Relaxed structures from a DFT study of the aqueous oxidation of the Ge-Ge bond of Ge(GeH3)(OH)2-GeH3 (a cluster model of germanium) by peracetic acid; 3 further explicit waters, multistep oxidation

They can include metastable forms and fragments. Learned potentials proposed many of the starting structures.

The reactants' complex (2 C, 3 Ge, 18 H and 8 O atoms, singlet), relaxed in B3LYP-D4 in a continuum of water:
31
pbc="F F F"
O -1.457 -0.063 -0.397
Ge -0.744 0.768 1.078
O 0.979 1.154 0.555
Ge -0.51 -0.822 2.922
Ge -2.008 2.849 1.271
O 2.083 -0.72 -0.832
O 2.163 -1.848 0.04
C 1.081 -2.66 -0.013
C 1.293 -3.872 0.841
O 0.093 -2.42 -0.675
O 0.939 -0.457 -3.47
O -0.962 1.432 -2.587
O 0.752 3.142 -1.304
H -0.978 -0.897 -0.577
H 0.973 1.925 -0.072
H 0.891 -1.452 2.882
H -1.583 -1.915 2.778
H -0.708 -0.075 4.253
H -2.43 3.323 -0.131
H -1.115 3.911 1.936
H -3.258 2.611 2.137
H 1.656 0.007 -0.247
H 1.35 -4.749 0.176
H 0.416 -3.993 1.493
H 2.208 -3.802 1.439
H 0.251 0.212 -3.266
H 1.295 -0.695 -2.593
H -1.255 0.89 -1.807
H -1.767 1.678 -3.065
H 0.269 3.896 -0.932
H 0.081 2.644 -1.832

The products' complex (2 C, 3 Ge, 18 H and 8 O atoms, singlet), relaxed in B3LYP-D4 in a continuum of water:
31
pbc="F F F"
O 0.753 0.589 -1.497
Ge 1.351 -0.978 -0.815
O 2.158 -0.624 0.743
Ge 2.853 -2.15 -2.332
Ge -0.855 -3.42 -0.962
O -0.2 -1.809 -0.385
O -1.906 -0.387 0.95
C -2.256 0.768 0.411
C -3.228 1.553 1.24
O -1.801 1.166 -0.66
O 0.473 0.488 2.592
O 1.855 2.884 -0.522
O 0.236 3.062 1.683
H -0.187 0.748 -1.234
H 1.549 -0.21 1.411
H 2.017 -2.656 -3.515
H 3.916 -1.145 -2.796
H 3.49 -3.316 -1.565
H -1.928 -3.765 0.077
H 0.324 -4.403 -0.968
H -1.435 -3.197 -2.367
H -1.24 -0.903 0.376
H -2.7 1.915 2.138
H -4.052 0.908 1.579
H -3.613 2.41 0.675
H 0.358 1.425 2.292
H -0.373 0.064 2.373
H 2.764 2.701 -0.24
H 1.528 2.03 -0.904
H -0.661 3.205 1.345
H 0.813 3.047 0.878

An intermediate (2 C, 3 Ge, 18 H and 8 O atoms, singlet), relaxed in B3LYP-D4 in a continuum of water:
31
pbc="F F F"
O -0.789 -1.146 0.921
Ge 0.856 -0.363 1.342
O 0.086 0.645 2.783
Ge 2.32 -1.849 2.621
Ge 1.426 1.613 0.013
O 1.601 -1.686 -0.306
O 1.673 -1.139 -1.637
C 0.529 -1.117 -2.308
C 0.688 -0.539 -3.681
O -0.541 -1.503 -1.841
O -2.601 0.429 -1.972
O -1.744 2.359 1.944
O -2.723 0.392 0.629
H -0.691 -1.528 0.02
H -0.225 0.076 3.504
H 3.789 -1.428 2.418
H 1.981 -1.749 4.123
H 2.157 -3.314 2.172
H 2.857 1.502 -0.545
H 0.443 1.762 -1.164
H 1.333 2.873 0.896
H -1.914 -0.282 0.797
H 1.738 -0.33 -3.92
H 0.264 -1.243 -4.413
H 0.105 0.394 -3.729
H -2.2 1.228 -2.35
H -1.917 -0.268 -2.07
H -2.3 2.66 2.679
H -1.041 1.767 2.352
H -2.433 1.257 1.096
H -2.728 0.528 -0.376

A reactant or product on its own (3 Ge, 8 H and 3 O atoms, singlet), relaxed in B3LYP-D4 in a continuum of water:
14
pbc="F F F"
O -1.07 2.349 0.867
Ge -0.307 0.72 0.735
O -0.5 0.26 2.472
Ge 1.981 0.668 -0.117
O -1.492 -0.248 -0.196
Ge -1.241 -1.731 -1.219
H -1.032 2.835 0.029
H -0.035 -0.566 2.68
H 2.518 -0.761 0.043
H 2.806 1.661 0.714
H 1.949 1.08 -1.596
H -1.263 -2.951 -0.283
H 0.112 -1.588 -1.937
H -2.427 -1.726 -2.193
